Relaxed structures from a DFT study of Te on N's site at the inversion domain boundary of the type IDB* on (10-10) in InN (P63mc)

They can include metastable forms and reference structures, such as a clean host or a free molecule. Learned potentials proposed many of the starting structures, and made any amorphous part.

A guest at one site (In144N143Te, charge +1), relaxed in r2SCAN:
288
Lattice="10.6427 0 0 0 11.4441 0 0 0 36.9844" pbc="T T T"
N 0.006 3.535 0.949
N 3.542 3.535 0.949
N 7.095 3.54 0.941
In 0.002 5.703 0.934
In 3.546 5.703 0.934
In 7.095 5.706 0.923
N 3.55 9.256 0.934
N 7.095 9.258 0.918
N 10.641 9.256 0.934
In 0.006 11.425 0.913
In 3.542 11.425 0.913
In 7.095 11.425 0.866
N 5.336 0.685 1.893
N 8.855 0.685 1.893
In 1.774 8.559 1.935
In 5.329 8.554 1.929
In 8.861 8.554 1.929
N 1.774 0.664 1.955
In 1.774 2.831 1.964
In 5.321 2.852 1.953
In 8.87 2.852 1.953
N 1.774 6.389 1.968
N 5.325 6.387 1.963
N 8.866 6.387 1.963
In 5.37 11.424 3.9
In 8.821 11.424 3.9
N 1.774 3.496 4.032
N 5.32 3.517 4.023
N 8.871 3.517 4.023
In 1.774 5.664 3.998
In 5.339 5.684 4
In 8.852 5.684 4
N 1.774 9.25 3.995
N 5.334 9.256 3.984
N 8.857 9.256 3.984
In 1.774 11.416 3.993
N 3.601 0.675 4.933
N 10.59 0.675 4.933
In 3.557 8.505 4.945
In 10.634 8.505 4.945
N 7.095 0.657 5.027
In 7.095 2.83 5.035
N 3.551 6.358 5.008
N 10.64 6.357 5.008
In 7.095 8.559 5.018
In 0 2.849 5.066
In 3.548 2.849 5.065
N 7.095 6.39 5.053
In 3.949 11.245 6.829
In 10.241 11.244 6.829
N 3.606 9.134 7.017
N 10.585 9.134 7.017
In 7.095 0.011 7.104
N 7.095 3.532 7.089
N 3.557 3.62 7.105
N 10.633 3.62 7.106
In 7.095 5.692 7.106
In 3.584 5.791 7.085
In 10.606 5.791 7.085
N 7.095 9.286 7.069
N 5.367 0.696 8.118
N 8.824 0.695 8.118
In 5.312 2.906 8.108
In 8.879 2.906 8.108
N 1.774 6.361 8.118
N 5.349 6.374 8.139
N 8.842 6.374 8.139
In 1.774 8.619 8.069
In 5.362 8.558 8.106
In 8.829 8.559 8.106
Te 1.774 0.472 8.202
In 1.774 3.287 8.233
N 1.773 8.618 10.241
In 5.308 0.688 10.295
In 8.882 0.688 10.295
N 5.311 2.891 10.269
N 8.879 2.891 10.269
In 1.774 6.426 10.298
In 5.332 6.424 10.304
In 8.858 6.424 10.304
N 5.317 8.639 10.263
N 8.872 8.639 10.263
N 1.773 3.047 10.387
In 1.773 0.915 10.847
N 7.095 0.031 11.289
In 3.61 3.641 11.341
In 7.095 3.561 11.267
In 10.58 3.641 11.341
N 7.095 5.728 11.298
N 3.557 5.787 11.307
N 10.632 5.787 11.307
In 0.012 9.31 11.265
In 3.535 9.31 11.265
In 7.095 9.309 11.27
N 3.604 0.035 11.428
N 10.586 0.035 11.428
N 7.095 2.895 13.328
In 7.095 6.445 13.349
N 0.001 8.635 13.326
N 3.546 8.635 13.326
N 7.095 8.612 13.318
In 7.095 0.727 13.352
N 3.556 2.896 13.365
N 10.634 2.896 13.365
In 3.548 6.472 13.367
In 10.642 6.472 13.367
In 3.606 0.729 13.481
In 10.584 0.729 13.481
N 1.773 0.043 14.39
N 5.37 0.015 14.423
N 8.82 0.015 14.423
In 1.773 3.592 14.38
In 5.336 3.591 14.386
In 8.853 3.591 14.386
N 1.773 5.76 14.361
N 5.322 5.758 14.364
N 8.867 5.758 14.364
In 1.773 9.313 14.365
In 5.329 9.293 14.365
In 8.86 9.293 14.365
N 1.773 2.89 16.416
N 5.326 2.887 16.42
N 8.864 2.887 16.42
In 1.774 6.443 16.421
In 5.323 6.439 16.424
In 8.867 6.439 16.424
N 1.774 8.612 16.404
N 5.322 8.606 16.407
N 8.867 8.606 16.407
In 1.773 0.722 16.452
In 5.339 0.718 16.464
In 8.851 0.718 16.464
N 3.551 0.021 17.444
N 10.639 0.021 17.444
In 3.548 3.577 17.443
In 10.642 3.577 17.443
N 0 5.745 17.43
N 3.547 5.745 17.43
N 7.095 5.745 17.435
In 3.548 9.296 17.436
In 7.095 9.29 17.443
In 10.641 9.296 17.436
N 7.095 0.013 17.476
In 7.095 3.579 17.455
In -0.001 0.708 19.497
In 3.548 0.708 19.497
In 7.095 0.708 19.516
N -0.001 2.877 19.48
N 3.548 2.877 19.48
N 7.095 2.877 19.489
In 0 6.431 19.484
In 3.547 6.431 19.484
In 7.095 6.43 19.49
N 0 8.599 19.474
N 3.548 8.599 19.474
N 7.095 8.596 19.481
N 1.774 0.012 20.502
N 5.317 0.011 20.511
N 8.873 0.011 20.511
In 1.774 3.568 20.504
In 5.319 3.568 20.508
In 8.871 3.568 20.508
N 1.774 5.736 20.495
N 5.32 5.736 20.497
N 8.87 5.736 20.497
In 1.774 9.288 20.5
In 5.32 9.287 20.503
In 8.87 9.287 20.503
N 1.774 2.869 22.544
N 5.321 2.869 22.547
N 8.869 2.869 22.547
In 1.774 6.421 22.548
N 1.774 8.59 22.54
N 5.321 8.59 22.543
N 8.869 8.59 22.543
In 1.774 0.699 22.553
In 5.319 0.7 22.559
In 8.871 0.7 22.559
In 5.321 6.421 22.55
In 8.869 6.421 22.55
N 0.002 0.006 23.565
N 3.545 0.006 23.565
N 7.095 0.006 23.565
In 0.001 3.565 23.56
In 3.546 3.565 23.56
In 7.095 3.564 23.56
N 0.001 5.729 23.561
N 3.547 5.729 23.561
N 7.095 5.729 23.561
In 0.001 9.285 23.557
In 3.547 9.285 23.557
In 7.095 9.285 23.557
In 0 0.693 25.619
In 3.547 0.693 25.619
In 7.095 0.692 25.619
N 0 2.855 25.602
N 3.547 2.855 25.602
N 7.095 2.855 25.603
In 0 6.414 25.617
In 3.547 6.414 25.617
In 7.095 6.414 25.617
N 0 8.576 25.6
N 3.548 8.576 25.6
N 7.095 8.576 25.6
N 1.774 0.013 26.599
N 5.321 0.013 26.599
N 8.869 0.013 26.599
In 1.774 3.531 26.597
In 5.321 3.531 26.597
In 8.869 3.531 26.597
N 1.774 5.736 26.6
N 5.321 5.736 26.601
N 8.869 5.736 26.601
In 1.774 9.252 26.594
In 5.321 9.252 26.594
In 8.869 9.252 26.594
In 1.774 0.032 28.754
In 5.321 0.032 28.755
In 8.869 0.032 28.755
N 1.774 3.549 28.756
N 5.322 3.549 28.756
N 8.869 3.549 28.756
In 1.774 5.754 28.757
In 5.321 5.754 28.758
In 8.869 5.754 28.758
N 1.774 9.27 28.752
N 5.321 9.27 28.753
N 8.869 9.27 28.753
N 0.001 0.708 29.748
N 3.547 0.708 29.748
In 0 2.871 29.737
In 3.547 2.871 29.737
In 7.095 2.87 29.738
In 0 8.591 29.733
In 3.547 8.591 29.733
In 7.095 8.592 29.734
N 7.095 0.708 29.75
N 0 6.429 29.755
N 3.547 6.429 29.755
N 7.095 6.429 29.755
N 0.001 3.554 31.795
N 3.547 3.554 31.795
N 7.095 3.554 31.796
In 0.001 5.719 31.796
In 3.547 5.719 31.796
In 7.095 5.719 31.796
N 0.002 9.276 31.79
N 3.546 9.276 31.79
N 7.095 9.276 31.791
In 0.002 11.441 31.787
In 3.546 11.441 31.787
In 7.095 11.442 31.79
N 1.774 0.693 32.804
N 5.319 0.694 32.799
N 8.872 0.694 32.799
In 1.774 2.862 32.806
In 5.32 2.862 32.805
In 8.87 2.862 32.805
N 1.774 6.413 32.815
N 5.321 6.413 32.812
N 8.87 6.413 32.812
In 1.774 8.582 32.801
In 5.32 8.582 32.797
In 8.87 8.582 32.797
In 5.319 5.714 34.85
In 8.872 5.714 34.85
In 1.774 11.436 34.84
In 5.314 11.437 34.833
In 8.876 11.437 34.833
N 1.774 3.546 34.862
N 5.318 3.547 34.861
N 8.872 3.547 34.861
In 1.774 5.714 34.854
N 1.774 9.268 34.855
N 5.319 9.269 34.851
N 8.872 9.269 34.851
N 7.095 0.69 35.832
In 7.095 8.569 35.849
N 0.003 0.683 35.866
N 3.545 0.683 35.866
In 0.002 2.852 35.874
In 3.546 2.852 35.874
In 7.095 2.856 35.866
N 0 6.403 35.882
N 3.548 6.403 35.882
N 7.095 6.403 35.871
In 0 8.571 35.862
In 3.548 8.571 35.862

A guest at one site (In144N143Te, charge +1), relaxed in r2SCAN:
288
Lattice="10.6427 0 0 0 11.4441 0 0 0 36.9844" pbc="T T T"
In 0 0.02 0.929
In 3.556 0.016 0.919
In 7.086 0.016 0.919
N 0 3.573 0.914
N 3.586 3.586 0.891
N 7.056 3.586 0.891
In 0 5.745 0.925
In 3.558 5.753 0.926
In 7.084 5.753 0.926
N 0 9.295 0.945
N 3.555 9.294 0.933
N 7.087 9.294 0.933
N 1.78 0.722 1.947
N 8.862 0.722 1.947
In 1.817 2.891 1.854
In 8.825 2.891 1.854
In 1.782 8.593 1.936
In 8.86 8.593 1.936
N 5.321 0.709 1.968
In 5.321 2.88 1.952
N 1.777 6.427 1.954
N 5.321 6.437 1.976
N 8.865 6.427 1.954
In 5.321 8.607 1.963
N 1.817 3.578 3.91
N 8.825 3.578 3.91
In 1.831 0.002 3.976
In 5.321 0.021 4.01
In 8.811 0.002 3.976
N 5.321 3.568 4.011
In 5.321 5.737 4.015
In 1.761 5.761 4.005
In 8.881 5.761 4.005
N 1.822 9.3 3.986
N 5.321 9.292 4.023
N 8.82 9.3 3.986
In 0 2.701 4.585
N 0 0.598 4.995
In 3.543 2.89 5.023
In 7.1 2.89 5.023
N 3.54 6.408 5.049
N 7.102 6.408 5.049
N 0 6.577 4.96
In 3.556 8.577 5.039
In 7.086 8.577 5.039
In 0 8.747 4.954
N 3.553 0.726 5.052
N 7.089 0.726 5.052
In 0 0.049 7.111
In 3.601 0.003 7.086
In 7.042 0.003 7.086
N 3.591 3.594 7.085
N 7.052 3.594 7.085
Te 0 3.71 7.099
In 3.525 5.768 7.117
In 7.117 5.768 7.117
In 0 6.431 7.093
N 0 9.279 7.099
N 3.593 9.307 7.079
N 7.049 9.307 7.079
N 5.321 0.739 8.128
In 5.321 2.946 8.128
N 5.321 6.382 8.115
N 1.839 6.603 8.123
N 8.803 6.603 8.123
In 5.321 8.585 8.121
N 1.816 0.541 8.183
N 8.827 0.541 8.183
In 1.837 8.807 8.183
In 8.805 8.807 8.183
In 2.136 2.702 8.324
In 8.506 2.702 8.324
In 5.321 0.68 10.298
N 5.321 2.893 10.291
In 1.777 6.438 10.275
In 5.321 6.358 10.283
In 8.865 6.438 10.275
N 5.321 8.563 10.279
N 1.781 8.653 10.327
N 8.861 8.653 10.327
In 1.777 0.546 10.38
In 8.865 0.546 10.38
N 1.823 2.76 10.409
N 8.82 2.76 10.409
N 0 5.702 11.246
In 0 3.525 11.264
N 3.532 5.711 11.283
N 7.11 5.711 11.283
In 3.583 9.251 11.324
In 7.059 9.251 11.324
N 3.59 11.41 11.33
N 7.053 11.41 11.33
In 3.568 3.548 11.361
In 7.074 3.548 11.361
In 0 9.243 11.351
N 0 11.395 11.362
N 0 2.865 13.329
In 0 6.374 13.337
In 0 0.7 13.394
In 3.559 0.679 13.381
In 7.084 0.679 13.381
N 3.562 2.844 13.386
N 7.08 2.844 13.386
In 3.547 6.401 13.354
In 7.095 6.401 13.354
N 0 8.539 13.374
N 3.553 8.564 13.362
N 7.089 8.564 13.362
In 1.771 3.534 14.378
In 5.321 3.542 14.416
In 8.872 3.534 14.378
N 1.773 5.702 14.355
N 5.321 5.709 14.361
N 8.869 5.702 14.355
In 1.774 9.254 14.38
In 5.321 9.254 14.395
In 8.868 9.254 14.38
N 1.777 11.426 14.373
N 5.321 11.421 14.392
N 8.866 11.426 14.373
In 1.776 0.674 16.429
In 5.321 0.675 16.441
In 8.867 0.674 16.429
N 1.771 2.843 16.416
N 5.321 2.842 16.444
N 8.871 2.843 16.416
In 1.772 6.397 16.412
In 5.321 6.398 16.421
In 8.87 6.397 16.412
N 1.775 8.565 16.418
N 5.321 8.564 16.429
N 8.867 8.565 16.418
In 0 3.537 17.441
In 3.541 3.537 17.448
In 7.101 3.537 17.448
N 0 5.705 17.425
N 3.544 5.706 17.427
N 7.098 5.706 17.427
In 0 9.257 17.44
In 3.545 9.257 17.446
In 7.097 9.257 17.446
N 0 11.426 17.434
N 3.545 11.425 17.442
N 7.097 11.425 17.442
In 0 0.677 19.485
In 3.546 0.677 19.49
In 7.096 0.677 19.49
N 0 2.846 19.48
N 3.545 2.846 19.486
N 7.097 2.846 19.486
In 0 6.399 19.478
In 3.546 6.399 19.48
In 7.096 6.399 19.48
N 0 8.567 19.48
N 3.547 8.567 19.484
N 7.096 8.567 19.484
In 1.772 3.541 20.503
In 5.321 3.541 20.501
In 8.871 3.541 20.503
N 1.772 5.709 20.493
N 5.321 5.709 20.492
N 8.87 5.709 20.493
In 1.772 9.262 20.502
In 5.321 9.262 20.502
In 8.87 9.262 20.502
N 1.772 11.43 20.499
N 5.321 11.43 20.499
N 8.87 11.43 20.499
In 1.773 0.681 22.547
In 5.321 0.681 22.548
In 8.869 0.681 22.547
N 1.773 2.85 22.545
N 5.321 2.85 22.543
N 8.869 2.85 22.545
In 1.773 6.404 22.543
In 5.321 6.403 22.542
In 8.869 6.404 22.543
N 1.773 8.572 22.544
N 5.321 8.572 22.545
N 8.869 8.572 22.544
In 0 3.55 23.555
In 3.547 3.55 23.553
In 7.095 3.55 23.553
N 0 5.715 23.556
N 3.547 5.715 23.556
N 7.095 5.715 23.556
In 0 9.272 23.555
In 3.547 9.272 23.555
In 7.095 9.272 23.555
N 0 11.437 23.56
N 3.547 11.437 23.56
N 7.095 11.437 23.56
In 0 0.687 25.612
In 3.547 0.687 25.612
In 7.095 0.687 25.612
N 0 2.849 25.6
N 3.547 2.849 25.599
N 7.095 2.849 25.599
In 0 6.41 25.609
In 3.547 6.409 25.608
In 7.095 6.409 25.608
N 0 8.572 25.601
N 3.547 8.572 25.601
N 7.095 8.572 25.601
N 1.773 0.011 26.596
N 5.321 0.011 26.596
N 8.869 0.011 26.596
In 1.773 3.53 26.59
In 5.321 3.53 26.59
In 8.869 3.53 26.59
N 1.774 5.735 26.593
N 5.321 5.735 26.593
N 8.869 5.735 26.593
In 1.773 9.25 26.593
In 5.321 9.25 26.593
In 8.869 9.25 26.593
N 1.772 3.557 28.748
N 5.321 3.556 28.748
N 8.87 3.556 28.748
In 1.773 5.762 28.749
In 5.321 5.761 28.749
In 8.87 5.762 28.749
In 1.773 0.038 28.751
In 5.321 0.038 28.751
In 8.87 0.038 28.751
N 1.773 9.278 28.753
N 5.321 9.278 28.753
N 8.87 9.278 28.753
N 0 0.717 29.749
N 3.547 0.717 29.746
N 7.096 0.717 29.746
In 0 2.88 29.73
In 3.546 2.88 29.725
In 7.096 2.88 29.725
N 0 6.439 29.748
N 3.547 6.44 29.745
N 7.095 6.439 29.745
In 0 8.602 29.735
In 3.547 8.602 29.733
In 7.096 8.602 29.733
In 0 0.014 31.791
In 3.545 0.014 31.788
In 7.097 0.014 31.788
N 0 3.572 31.786
N 3.544 3.573 31.779
N 7.098 3.573 31.779
In 0 5.737 31.791
In 3.546 5.738 31.787
In 7.096 5.738 31.787
N 0 9.293 31.793
N 3.545 9.293 31.79
N 7.097 9.293 31.79
N 1.774 0.713 32.808
N 5.321 0.712 32.8
N 8.869 0.713 32.808
In 1.774 2.882 32.791
In 5.321 2.881 32.776
In 8.868 2.882 32.791
N 1.774 6.435 32.807
N 5.321 6.437 32.8
N 8.868 6.435 32.807
In 1.773 8.604 32.803
In 5.321 8.604 32.795
In 8.869 8.604 32.803
In 1.774 0.02 34.847
In 5.321 0.018 34.837
In 8.869 0.02 34.847
N 1.776 3.575 34.844
N 5.321 3.58 34.82
N 8.866 3.575 34.844
In 1.775 5.745 34.848
In 5.321 5.747 34.839
In 8.868 5.745 34.848
N 5.321 9.296 34.848
N 1.773 9.296 34.857
N 8.869 9.296 34.857
In 0 2.881 35.842
In 3.561 2.882 35.833
In 7.081 2.882 35.833
N 0 0.712 35.875
N 3.551 0.713 35.868
N 7.092 0.713 35.868
N 0 6.437 35.872
N 3.55 6.438 35.871
N 7.092 6.438 35.871
In 0 8.606 35.869
In 3.551 8.605 35.862
In 7.091 8.605 35.862

A guest at one site (In144N143Te, charge +1), relaxed in r2SCAN:
288
Lattice="10.6427 0 0 0 11.4441 0 0 0 36.9844" pbc="T T T"
In 3.59 0.003 0.84
In 7.052 0.003 0.84
In 0 0.008 0.923
N 3.552 3.542 0.936
N 7.09 3.542 0.936
In 0 5.694 0.923
In 3.563 5.709 0.92
In 7.079 5.709 0.92
N 0 9.287 0.93
N 3.559 9.278 0.924
N 7.083 9.278 0.924
N 0 3.525 0.954
N 1.826 0.694 1.88
N 8.816 0.694 1.88
N 1.777 6.406 1.923
N 8.865 6.406 1.923
In 1.777 8.553 1.893
In 8.865 8.553 1.893
N 5.321 0.682 1.953
In 1.783 2.874 1.976
In 5.321 2.856 1.961
In 8.859 2.874 1.976
N 5.321 6.406 1.979
In 5.321 8.577 1.959
In 2.114 11.265 3.795
In 8.528 11.265 3.795
In 5.321 0.013 4.012
N 5.321 3.526 4.023
N 1.831 3.682 3.988
N 8.811 3.682 3.988
In 5.321 5.692 4.019
In 1.832 5.853 3.991
In 8.81 5.853 3.991
N 1.815 9.15 3.99
N 8.827 9.15 3.99
N 5.321 9.284 4.011
In 3.532 2.867 5.042
In 7.11 2.867 5.042
N 3.591 0.693 5.062
N 7.051 0.693 5.062
In 0 3.469 5.058
N 0 6.388 5.074
N 3.586 6.402 5.089
N 7.056 6.402 5.089
In 3.594 8.547 5.075
In 7.049 8.547 5.075
In 0 8.607 5.062
Te 0 0.754 5.151
In 3.541 0.008 7.132
In 7.101 0.008 7.132
N 3.536 3.524 7.104
N 7.106 3.524 7.104
In 3.561 5.691 7.139
In 7.081 5.691 7.139
N 3.554 9.291 7.1
N 7.088 9.291 7.1
N 0 3.679 7.191
In 0 5.842 7.217
N 0 9.156 7.179
In 0 11.24 7.69
N 5.321 0.666 8.125
In 1.76 2.891 8.141
In 5.321 2.868 8.113
In 8.882 2.891 8.141
N 5.321 6.401 8.128
In 1.837 8.563 8.149
In 5.321 8.615 8.125
In 8.806 8.563 8.149
N 1.821 6.386 8.164
N 8.821 6.386 8.164
N 1.831 0.671 8.251
N 8.811 0.671 8.251
In 5.321 0.672 10.298
N 1.777 2.918 10.3
N 5.321 2.879 10.27
N 8.866 2.918 10.3
In 1.784 6.393 10.333
In 5.321 6.404 10.297
In 8.859 6.393 10.333
N 1.78 8.604 10.299
N 5.321 8.611 10.277
N 8.863 8.604 10.299
In 1.819 0.728 10.411
In 8.824 0.728 10.411
N 0 0.011 11.299
In 0 3.576 11.301
In 3.565 3.569 11.292
In 7.078 3.569 11.292
N 0 5.736 11.307
N 3.562 5.728 11.309
N 7.081 5.728 11.309
In 0 9.285 11.286
In 3.554 9.28 11.297
In 7.089 9.28 11.297
N 3.581 11.441 11.342
N 7.062 11.441 11.342
N 0 2.869 13.34
N 3.552 2.874 13.338
N 7.091 2.874 13.338
N 0 8.602 13.335
N 3.551 8.593 13.342
N 7.092 8.593 13.342
In 0 0.703 13.37
In 3.563 0.708 13.387
In 7.08 0.708 13.387
In 0 6.436 13.363
In 3.552 6.428 13.364
In 7.09 6.428 13.364
N 1.776 0.008 14.366
N 5.321 0.002 14.394
N 8.866 0.008 14.366
In 1.775 3.561 14.364
In 5.321 3.563 14.373
In 8.868 3.561 14.364
N 1.774 5.73 14.36
N 5.321 5.73 14.37
N 8.869 5.73 14.36
In 1.776 9.283 14.364
In 5.321 9.279 14.374
In 8.867 9.283 14.364
In 1.774 0.699 16.419
In 5.321 0.699 16.437
In 8.869 0.699 16.419
N 1.775 2.867 16.404
N 5.321 2.867 16.411
N 8.868 2.867 16.404
In 1.774 6.42 16.414
In 5.321 6.42 16.422
In 8.869 6.42 16.414
N 1.774 8.589 16.404
N 5.321 8.587 16.413
N 8.869 8.589 16.404
N 0 0.004 17.427
N 3.543 0.003 17.434
N 7.1 0.003 17.434
In 0 3.558 17.428
In 3.546 3.558 17.432
In 7.097 3.558 17.432
N 0 5.726 17.424
N 3.546 5.726 17.427
N 7.097 5.726 17.427
In 0 9.279 17.429
In 3.546 9.279 17.432
In 7.097 9.279 17.432
In 0 0.695 19.476
In 3.546 0.695 19.481
In 7.097 0.695 19.481
N 0 2.864 19.469
N 3.547 2.864 19.473
N 7.096 2.864 19.473
In 0 6.417 19.474
In 3.547 6.417 19.477
In 7.096 6.417 19.477
N 0 8.585 19.469
N 3.547 8.585 19.473
N 7.096 8.585 19.473
N 1.772 0.002 20.491
N 5.322 0.002 20.49
N 8.871 0.002 20.491
In 1.773 3.556 20.491
In 5.322 3.556 20.492
In 8.87 3.556 20.491
N 1.773 5.724 20.489
N 5.322 5.724 20.489
N 8.87 5.724 20.489
In 1.773 9.278 20.491
In 5.322 9.278 20.491
In 8.87 9.278 20.491
In 1.773 0.693 22.538
In 5.322 0.693 22.538
In 8.87 0.693 22.538
N 1.774 2.862 22.535
N 5.321 2.862 22.535
N 8.869 2.862 22.535
In 1.774 6.415 22.537
In 5.322 6.415 22.537
In 8.869 6.415 22.537
N 1.774 8.584 22.535
N 5.321 8.584 22.535
N 8.869 8.584 22.535
In 0 3.56 23.545
In 3.548 3.56 23.546
In 7.095 3.56 23.546
In 0 9.282 23.545
In 3.548 9.282 23.545
In 7.095 9.282 23.545
N 0 0.003 23.551
N 3.548 0.003 23.551
N 7.095 0.003 23.551
N 0 5.725 23.552
N 3.548 5.725 23.552
N 7.095 5.725 23.552
In 0 0.693 25.601
In 3.548 0.693 25.602
In 7.095 0.693 25.602
N 0 2.856 25.593
N 3.548 2.856 25.593
N 7.095 2.856 25.593
In 0 6.414 25.603
In 3.548 6.415 25.604
In 7.095 6.415 25.604
N 0 8.576 25.591
N 3.548 8.577 25.592
N 7.095 8.577 25.592
N 1.773 0.015 26.585
N 5.321 0.016 26.587
N 8.869 0.015 26.585
In 1.774 3.534 26.584
In 5.321 3.534 26.585
In 8.869 3.534 26.584
N 1.774 5.739 26.59
N 5.321 5.739 26.591
N 8.869 5.739 26.59
In 1.773 9.254 26.582
In 5.321 9.255 26.583
In 8.869 9.254 26.582
In 1.772 0.04 28.737
In 5.321 0.04 28.74
In 8.871 0.04 28.737
N 1.772 3.556 28.746
N 5.321 3.556 28.747
N 8.87 3.556 28.746
In 1.772 5.761 28.745
In 5.321 5.761 28.745
In 8.87 5.761 28.745
N 1.772 9.278 28.743
N 5.321 9.278 28.744
N 8.87 9.278 28.743
N 0 0.716 29.738
N 3.545 0.716 29.733
N 7.098 0.716 29.733
In 0 2.879 29.727
In 3.546 2.879 29.724
In 7.096 2.879 29.724
N 0 6.436 29.747
N 3.546 6.437 29.744
N 7.096 6.437 29.744
In 0 8.599 29.724
In 3.546 8.599 29.721
In 7.096 8.599 29.721
In 0 0.006 31.776
In 3.541 0.007 31.769
In 7.101 0.007 31.769
N 0 3.564 31.787
N 3.544 3.564 31.785
N 7.098 3.564 31.785
In 0 5.729 31.787
In 3.544 5.728 31.783
In 7.098 5.728 31.783
N 0 9.285 31.785
N 3.545 9.286 31.781
N 7.097 9.286 31.781
N 1.771 0.703 32.795
N 5.321 0.707 32.764
N 8.871 0.703 32.795
In 1.772 2.872 32.797
In 5.321 2.875 32.787
In 8.87 2.872 32.797
N 1.773 6.424 32.807
N 5.321 6.423 32.797
N 8.869 6.424 32.807
In 1.774 8.592 32.792
In 5.321 8.59 32.781
In 8.868 8.592 32.792
In 1.768 0.003 34.829
In 5.321 0.001 34.786
In 8.874 0.003 34.829
N 5.321 3.562 34.844
In 1.772 5.726 34.845
In 5.321 5.727 34.833
In 8.87 5.726 34.845
N 5.321 9.278 34.837
N 1.769 3.558 34.856
N 8.873 3.558 34.856
N 1.775 9.278 34.851
N 8.867 9.278 34.851
N 3.56 0.705 35.813
N 7.082 0.705 35.813
N 0 0.692 35.868
In 0 2.86 35.87
In 3.549 2.873 35.857
In 7.093 2.873 35.857
N 0 6.415 35.878
N 3.551 6.413 35.871
N 7.091 6.413 35.871
In 0 8.585 35.855
In 3.553 8.579 35.851
In 7.089 8.579 35.851
